Relaxed crystal structures

Mg2Cr3TiS8 (R-3m), relaxed in r2SCAN:
{"group": "R-3m", "cell": {"a": 7.256, "c": 17.653}, "sites": [["Mg", "6c", 0, 0, 0.3759], ["Cr", "9d", 0.5, 0, 0.5], ["Ti", "3a", 0, 0, 0], ["S", "6c", 0, 0, 0.2376], ["S", "18h", 0.1523, 0.8477, 0.0893]]}

Mg2Sc3CrS8 (R-3m), relaxed in r2SCAN:
{"group": "R-3m", "cell": {"a": 7.471, "c": 18.196}, "sites": [["Mg", "6c", 0, 0, 0.3743], ["Sc", "9d", 0.5, 0, 0.5], ["Cr", "3a", 0, 0, 0], ["S", "6c", 0, 0, 0.242], ["S", "18h", 0.1523, 0.8477, 0.0817]]}

Mg2CoCr3S8 (R-3m), relaxed in r2SCAN:
{"group": "R-3m", "cell": {"a": 7.137, "c": 17.413}, "sites": [["Mg", "6c", 0, 0, 0.3748], ["Co", "3a", 0, 0, 0], ["Cr", "9d", 0.5, 0, 0.5], ["S", "6c", 0, 0, 0.2374], ["S", "18h", 0.146, 0.854, 0.0841]]}
